Relaxed structures from a DFT study of F at the Σ3 (112)[1-10] symmetric tilt grain boundary in fcc Rh

They can include metastable forms and reference structures, such as a clean host or a free molecule. Learned potentials proposed many of the starting structures, and made any amorphous part.

A slab (1 F and 128 Rh atoms), relaxed in r2SCAN with the first 24 atoms held:
129
Lattice="5.3749 6.5829 0 -5.3749 6.5829 0 0 0 36.99" pbc="T T F"
Rh -4.706 7.118 16.522
Rh -2.018 7.118 16.522
Rh 0.669 7.118 16.522
Rh 3.356 7.118 16.522
Rh -0.675 2.756 17.149
Rh 2.013 2.756 17.149
Rh -0.675 9.339 17.149
Rh 2.013 9.339 17.149
Rh -2.019 4.884 17.958
Rh 0.669 4.884 17.958
Rh 3.357 4.884 17.958
Rh 0.669 11.467 17.958
Rh 0.669 1.593 19.028
Rh -2.018 8.175 19.028
Rh 0.669 8.175 19.028
Rh 3.356 8.175 19.028
Rh -3.362 6.047 19.837
Rh -0.675 6.047 19.837
Rh 2.013 6.048 19.837
Rh 4.7 6.047 19.837
Rh -2.019 3.826 20.464
Rh 0.669 3.826 20.464
Rh -2.018 10.409 20.464
Rh 0.669 10.409 20.464
Rh -3.363 5.002 6.496
Rh -0.676 5.002 6.496
Rh 2.012 5.002 6.496
Rh -0.676 11.585 6.496
Rh -4.708 7.143 7.215
Rh -2.021 7.144 7.215
Rh 0.667 7.143 7.215
Rh 3.354 7.144 7.215
Rh -0.676 2.735 7.86
Rh 2.011 2.735 7.86
Rh -0.676 9.318 7.86
Rh 2.011 9.318 7.86
Rh -2.02 4.939 8.713
Rh 0.668 4.939 8.713
Rh 3.355 4.939 8.713
Rh 0.668 11.522 8.713
Rh -3.364 7.162 9.508
Rh -0.676 7.162 9.508
Rh 2.011 7.162 9.508
Rh 4.698 7.162 9.508
Rh -2.019 2.76 10.219
Rh 0.668 2.76 10.219
Rh -2.019 9.343 10.219
Rh 0.668 9.343 10.219
Rh -3.362 4.942 11.011
Rh -0.675 4.942 11.011
Rh 2.013 4.941 11.011
Rh -0.675 11.524 11.011
Rh -4.706 7.134 11.807
Rh -2.019 7.134 11.807
Rh 0.669 7.134 11.807
Rh 3.356 7.134 11.807
Rh -0.675 2.757 12.542
Rh 2.013 2.757 12.542
Rh -0.675 9.34 12.542
Rh 2.013 9.34 12.542
Rh -2.019 4.953 13.347
Rh 0.668 4.952 13.348
Rh 3.356 4.953 13.347
Rh 0.668 11.535 13.348
Rh -3.362 7.14 14.148
Rh -0.675 7.14 14.148
Rh 2.012 7.14 14.148
Rh 4.7 7.14 14.148
Rh -2.018 2.742 14.848
Rh 0.669 2.741 14.849
Rh -2.019 9.324 14.848
Rh 0.669 9.325 14.848
Rh -3.362 4.951 15.678
Rh -0.675 4.951 15.678
Rh 2.013 4.951 15.678
Rh -0.675 11.534 15.678
Rh -0.675 1.658 21.309
Rh -3.361 8.241 21.31
Rh -0.672 8.242 21.309
Rh 2.01 8.242 21.309
Rh -4.706 6.032 22.138
Rh -2.019 6.032 22.138
Rh 0.669 6.03 22.134
Rh 3.357 6.033 22.137
Rh -0.674 3.846 22.838
Rh 2.012 3.847 22.838
Rh -0.676 10.43 22.837
Rh 2.014 10.43 22.837
Rh 0.669 1.658 23.643
Rh -2.023 8.243 23.642
Rh 0.668 8.243 23.632
Rh 3.361 8.243 23.642
Rh -3.361 6.046 24.444
Rh -0.675 6.044 24.442
Rh 2.013 6.044 24.442
Rh 4.699 6.046 24.444
Rh -2.019 3.839 25.181
Rh 0.669 3.838 25.18
Rh -2.019 10.422 25.181
Rh 0.669 10.425 25.183
Rh -0.68 1.649 25.984
Rh -3.357 8.232 25.984
Rh -0.666 8.232 25.958
Rh 2.003 8.232 25.957
Rh -4.707 6.044 26.762
Rh -2.013 6.054 26.763
Rh 0.669 6.054 26.764
Rh 3.35 6.055 26.762
Rh -0.673 3.867 27.481
Rh 2.009 3.867 27.482
Rh -0.679 10.446 27.481
Rh 2.015 10.446 27.481
Rh 0.668 1.637 28.264
Rh -2.039 8.224 28.307
Rh 0.668 8.226 28.275
Rh 3.375 8.225 28.308
Rh -3.359 6.02 29.112
Rh -0.676 6.019 29.122
Rh 2.012 6.02 29.123
Rh 4.695 6.02 29.111
Rh -2.019 3.845 29.77
Rh 0.667 3.866 29.763
Rh -2.021 10.427 29.771
Rh 0.667 10.434 29.769
Rh -0.706 1.689 30.534
Rh -3.333 8.271 30.533
Rh -0.663 8.287 30.492
Rh 1.999 8.287 30.492
F 0.667 1.453 32.081

A slab (1 F and 128 Rh atoms), relaxed in r2SCAN with the first 24 atoms held:
129
Lattice="5.3749 6.5829 0 -5.3749 6.5829 0 0 0 36.99" pbc="T T F"
Rh -4.706 7.118 16.522
Rh -2.018 7.118 16.522
Rh 0.669 7.118 16.522
Rh 3.356 7.118 16.522
Rh -0.675 2.756 17.149
Rh 2.013 2.756 17.149
Rh -0.675 9.339 17.149
Rh 2.013 9.339 17.149
Rh -2.019 4.884 17.958
Rh 0.669 4.884 17.958
Rh 3.357 4.884 17.958
Rh 0.669 11.467 17.958
Rh 0.669 1.593 19.028
Rh -2.018 8.175 19.028
Rh 0.669 8.175 19.028
Rh 3.356 8.175 19.028
Rh -3.362 6.047 19.837
Rh -0.675 6.047 19.837
Rh 2.013 6.048 19.837
Rh 4.7 6.047 19.837
Rh -2.019 3.826 20.464
Rh 0.669 3.826 20.464
Rh -2.018 10.409 20.464
Rh 0.669 10.409 20.464
Rh -3.363 5.002 6.497
Rh -0.676 5.002 6.497
Rh 2.012 5.002 6.497
Rh -0.676 11.585 6.497
Rh -4.708 7.143 7.216
Rh -2.021 7.144 7.216
Rh 0.667 7.144 7.216
Rh 3.354 7.144 7.216
Rh -0.676 2.735 7.861
Rh 2.011 2.735 7.861
Rh -0.676 9.318 7.861
Rh 2.011 9.318 7.861
Rh -2.02 4.939 8.714
Rh 0.668 4.939 8.714
Rh 3.355 4.939 8.714
Rh 0.668 11.522 8.714
Rh -3.364 7.162 9.509
Rh -0.676 7.162 9.509
Rh 2.011 7.162 9.509
Rh 4.698 7.162 9.509
Rh -2.019 2.76 10.22
Rh 0.669 2.76 10.22
Rh -2.019 9.343 10.22
Rh 0.668 9.343 10.22
Rh -3.362 4.942 11.012
Rh -0.675 4.941 11.012
Rh 2.013 4.941 11.012
Rh -0.675 11.524 11.012
Rh -4.706 7.134 11.808
Rh -2.019 7.134 11.808
Rh 0.669 7.134 11.808
Rh 3.356 7.134 11.808
Rh -0.675 2.757 12.543
Rh 2.013 2.757 12.543
Rh -0.675 9.339 12.543
Rh 2.013 9.34 12.543
Rh -2.019 4.953 13.348
Rh 0.669 4.952 13.348
Rh 3.356 4.953 13.348
Rh 0.669 11.535 13.348
Rh -3.362 7.14 14.149
Rh -0.675 7.14 14.149
Rh 2.012 7.14 14.149
Rh 4.7 7.14 14.149
Rh -2.019 2.742 14.849
Rh 0.669 2.742 14.849
Rh -2.019 9.325 14.849
Rh 0.669 9.324 14.849
Rh -3.362 4.951 15.678
Rh -0.675 4.951 15.679
Rh 2.013 4.95 15.679
Rh -0.675 11.534 15.678
Rh -0.674 1.659 21.308
Rh -3.362 8.242 21.307
Rh -0.675 8.242 21.308
Rh 2.012 8.242 21.308
Rh -4.707 6.034 22.136
Rh -2.018 6.033 22.136
Rh 0.67 6.032 22.138
Rh 3.355 6.032 22.138
Rh -0.673 3.847 22.839
Rh 2.013 3.847 22.839
Rh -0.676 10.43 22.839
Rh 2.013 10.43 22.835
Rh 0.667 1.66 23.639
Rh -2.018 8.243 23.639
Rh 0.669 8.241 23.637
Rh 3.355 8.241 23.637
Rh -3.362 6.045 24.441
Rh -0.674 6.045 24.44
Rh 4.699 6.045 24.44
Rh 2.013 6.046 24.451
Rh -2.019 3.841 25.175
Rh 0.668 3.842 25.181
Rh -2.018 10.425 25.181
Rh 0.669 10.423 25.174
Rh -0.678 1.649 25.974
Rh -3.362 8.238 25.974
Rh -0.671 8.232 25.974
Rh 2.013 8.234 25.975
Rh -4.706 6.052 26.752
Rh -2.019 6.052 26.753
Rh 0.675 6.056 26.782
Rh 3.349 6.057 26.783
Rh -0.679 3.874 27.479
Rh 2.011 3.872 27.483
Rh 2.011 10.449 27.471
Rh -0.674 10.456 27.478
Rh 0.668 1.64 28.266
Rh -2.019 8.223 28.266
Rh 0.665 8.236 28.271
Rh 3.359 8.237 28.271
Rh -3.363 6.015 29.109
Rh -0.684 6.03 29.101
Rh 4.708 6.03 29.101
Rh 2.013 5.976 29.161
Rh -2.027 3.841 29.772
Rh 0.647 3.831 29.767
Rh -2 10.413 29.767
Rh 0.673 10.424 29.772
Rh -0.653 1.705 30.491
Rh -3.363 8.282 30.482
Rh -0.698 8.288 30.491
Rh 2.012 8.364 30.529
F 2.002 6.461 31.3

A slab (1 F and 128 Rh atoms), relaxed in r2SCAN with the first 24 atoms held:
129
Lattice="5.3749 6.5829 0 -5.3749 6.5829 0 0 0 36.99" pbc="T T F"
Rh -4.706 7.118 16.522
Rh -2.018 7.118 16.522
Rh 0.669 7.118 16.522
Rh 3.356 7.118 16.522
Rh -0.675 2.756 17.149
Rh 2.013 2.756 17.149
Rh -0.675 9.339 17.149
Rh 2.013 9.339 17.149
Rh -2.019 4.884 17.958
Rh 0.669 4.884 17.958
Rh 3.357 4.884 17.958
Rh 0.669 11.467 17.958
Rh 0.669 1.593 19.028
Rh -2.018 8.175 19.028
Rh 0.669 8.175 19.028
Rh 3.356 8.175 19.028
Rh -3.362 6.047 19.837
Rh -0.675 6.047 19.837
Rh 2.013 6.048 19.837
Rh 4.7 6.047 19.837
Rh -2.019 3.826 20.464
Rh 0.669 3.826 20.464
Rh -2.018 10.409 20.464
Rh 0.669 10.409 20.464
F -3.361 6.834 5.419
Rh -3.363 4.926 6.5
Rh -0.634 4.974 6.503
Rh 2.012 5.002 6.503
Rh -0.718 11.557 6.503
Rh -4.74 7.152 7.204
Rh -1.989 7.151 7.204
Rh 0.684 7.157 7.216
Rh 3.336 7.157 7.216
Rh 2.012 9.345 7.842
Rh -0.679 2.739 7.863
Rh 2.011 2.75 7.887
Rh -0.674 9.323 7.863
Rh -2.02 4.929 8.726
Rh 0.667 4.941 8.722
Rh 3.356 4.941 8.722
Rh 0.667 11.512 8.726
Rh -3.364 7.154 9.512
Rh -0.701 7.161 9.464
Rh 2.011 7.151 9.519
Rh 4.723 7.161 9.464
Rh -2.018 2.749 10.222
Rh 0.669 2.759 10.225
Rh -2.021 9.342 10.225
Rh 0.667 9.332 10.222
Rh -3.363 4.937 11.017
Rh -0.671 4.944 11.015
Rh 2.012 4.937 11.021
Rh -0.679 11.527 11.015
Rh -4.712 7.134 11.803
Rh -2.014 7.134 11.803
Rh 0.673 7.133 11.809
Rh 3.352 7.133 11.809
Rh -0.677 2.755 12.541
Rh 2.013 2.757 12.543
Rh -0.673 9.338 12.542
Rh 2.013 9.335 12.542
Rh -2.02 4.95 13.347
Rh 0.669 11.533 13.347
Rh 0.667 4.951 13.352
Rh 3.358 4.951 13.352
Rh -3.362 7.136 14.145
Rh -0.679 7.14 14.143
Rh 4.703 7.14 14.143
Rh 2.012 7.136 14.162
Rh 0.669 2.739 14.849
Rh -2.02 9.322 14.849
Rh -2.018 2.74 14.851
Rh 0.668 9.323 14.851
Rh -3.362 4.949 15.679
Rh 2.013 4.948 15.682
Rh -0.676 4.951 15.678
Rh -0.674 11.534 15.678
Rh -0.675 1.659 21.307
Rh -3.362 8.242 21.307
Rh -0.675 8.241 21.308
Rh 2.013 8.242 21.308
Rh -4.706 6.032 22.137
Rh -2.019 6.032 22.137
Rh 0.669 6.032 22.137
Rh 3.356 6.032 22.137
Rh -0.675 3.847 22.837
Rh 2.013 3.848 22.837
Rh -0.675 10.43 22.837
Rh 2.012 10.431 22.838
Rh 0.669 1.66 23.638
Rh -2.019 8.243 23.638
Rh 0.669 8.243 23.638
Rh 3.356 8.243 23.638
Rh -3.362 6.047 24.443
Rh -0.675 6.047 24.443
Rh 2.013 6.047 24.443
Rh 4.7 6.047 24.443
Rh -2.019 3.841 25.178
Rh 0.669 3.841 25.178
Rh -2.019 10.424 25.178
Rh 0.669 10.424 25.178
Rh -0.675 1.649 25.974
Rh -3.362 8.232 25.974
Rh -0.675 8.232 25.974
Rh 2.013 8.232 25.974
Rh -4.706 6.051 26.766
Rh -2.019 6.051 26.766
Rh 0.669 6.051 26.766
Rh 3.356 6.051 26.766
Rh -0.676 3.869 27.477
Rh 2.011 3.869 27.477
Rh -0.676 10.452 27.477
Rh 2.011 10.452 27.477
Rh 0.668 1.647 28.272
Rh -2.019 8.229 28.272
Rh 0.668 8.229 28.272
Rh 3.356 8.229 28.272
Rh -3.363 6.025 29.125
Rh -0.676 6.025 29.125
Rh 2.012 6.025 29.125
Rh 4.699 6.025 29.125
Rh -2.021 3.851 29.77
Rh 0.667 3.851 29.77
Rh -2.021 10.434 29.77
Rh 0.667 10.434 29.77
Rh -0.675 1.71 30.489
Rh -3.363 8.292 30.489
Rh -0.676 8.292 30.489
Rh 2.012 8.293 30.489

A slab (1 F and 127 Rh atoms), relaxed in r2SCAN with the first 24 atoms held:
128
Lattice="5.3749 6.5829 0 -5.3749 6.5829 0 0 0 36.99" pbc="T T F"
Rh -4.706 7.118 16.522
Rh -2.018 7.118 16.522
Rh 0.669 7.118 16.522
Rh 3.356 7.118 16.522
Rh -0.675 2.756 17.149
Rh 2.013 2.756 17.149
Rh -0.675 9.339 17.149
Rh 2.013 9.339 17.149
Rh -2.019 4.884 17.958
Rh 0.669 4.884 17.958
Rh 3.357 4.884 17.958
Rh 0.669 11.467 17.958
Rh 0.669 1.593 19.028
Rh -2.018 8.175 19.028
Rh 0.669 8.175 19.028
Rh 3.356 8.175 19.028
Rh -3.362 6.047 19.837
Rh -0.675 6.047 19.837
Rh 2.013 6.048 19.837
Rh 4.7 6.047 19.837
Rh -2.019 3.826 20.464
Rh 0.669 3.826 20.464
Rh -2.018 10.409 20.464
Rh 0.669 10.409 20.464
Rh -3.363 5.002 6.493
Rh -0.675 5.002 6.493
Rh 2.012 5.002 6.493
Rh -0.675 11.585 6.493
Rh -4.708 7.144 7.212
Rh -2.021 7.144 7.212
Rh 0.667 7.144 7.212
Rh 3.354 7.144 7.212
Rh -0.676 2.735 7.857
Rh 2.011 2.735 7.857
Rh -0.676 9.318 7.857
Rh 2.011 9.318 7.857
Rh -2.019 4.939 8.711
Rh 0.668 4.939 8.711
Rh 3.355 4.939 8.711
Rh 0.668 11.522 8.71
Rh -3.364 7.162 9.507
Rh -0.676 7.162 9.507
Rh 2.011 7.162 9.506
Rh 4.699 7.162 9.506
Rh -2.019 2.761 10.218
Rh 0.669 2.761 10.218
Rh -2.019 9.344 10.217
Rh 0.669 9.343 10.217
Rh -3.362 4.942 11.009
Rh -0.675 4.942 11.009
Rh 2.013 4.942 11.009
Rh -0.675 11.525 11.009
Rh -4.706 7.134 11.806
Rh -2.019 7.134 11.806
Rh 0.669 7.134 11.806
Rh 3.356 7.134 11.806
Rh -0.674 2.757 12.541
Rh 2.013 2.757 12.541
Rh -0.674 9.34 12.541
Rh 2.013 9.34 12.541
Rh -2.019 4.953 13.347
Rh 0.669 4.953 13.346
Rh 3.356 4.953 13.347
Rh 0.669 11.536 13.346
Rh -3.362 7.14 14.148
Rh -0.675 7.14 14.147
Rh 2.013 7.14 14.147
Rh 4.7 7.14 14.148
Rh -2.019 2.742 14.848
Rh 0.669 2.742 14.848
Rh -2.019 9.325 14.848
Rh 0.669 9.325 14.848
Rh -3.362 4.951 15.678
Rh -0.675 4.951 15.677
Rh 2.012 4.951 15.678
Rh -0.675 11.534 15.677
Rh -0.674 1.654 21.31
Rh -3.36 8.242 21.307
Rh -0.677 8.239 21.308
Rh 2.014 8.24 21.308
Rh -4.708 6.031 22.138
Rh -2.021 6.031 22.143
Rh 0.672 6.033 22.146
Rh 3.358 6.031 22.139
Rh -0.676 3.843 22.837
Rh 2.01 3.844 22.835
Rh -0.673 10.431 22.838
Rh 2.014 10.426 22.836
Rh 0.664 1.655 23.643
Rh -2.017 8.243 23.631
Rh 0.672 8.244 23.635
Rh 3.357 8.236 23.645
Rh -3.362 6.042 24.437
Rh 2.012 6.044 24.44
Rh 4.701 6.041 24.456
Rh -0.675 6.053 24.453
Rh -2.017 3.838 25.176
Rh 0.668 3.839 25.177
Rh -2.018 10.428 25.179
Rh 0.669 10.425 25.176
Rh -0.67 1.639 25.992
Rh -3.355 8.231 25.955
Rh -0.682 8.241 25.961
Rh 2.01 8.229 25.981
Rh 3.372 6.041 26.802
Rh -4.719 6.051 26.804
Rh -2.025 6.056 26.759
Rh 0.666 6.055 26.757
Rh -0.681 3.866 27.476
Rh 2.014 3.87 27.478
Rh -0.67 10.476 27.487
Rh 2.01 10.453 27.475
Rh 0.647 1.612 28.296
Rh -2.016 8.23 28.255
Rh 0.686 8.219 28.287
Rh 3.369 8.197 28.265
Rh -3.37 6.02 29.106
Rh -0.681 6.011 29.131
Rh 1.997 6.017 29.087
Rh -2.01 10.446 29.736
Rh 0.667 10.413 29.736
Rh 0.663 3.83 29.764
Rh -2.029 3.865 29.762
Rh -0.637 1.713 30.478
Rh -3.343 8.305 30.461
Rh -0.688 8.298 30.477
Rh 1.98 8.285 30.518
F 3.367 7.843 31.999
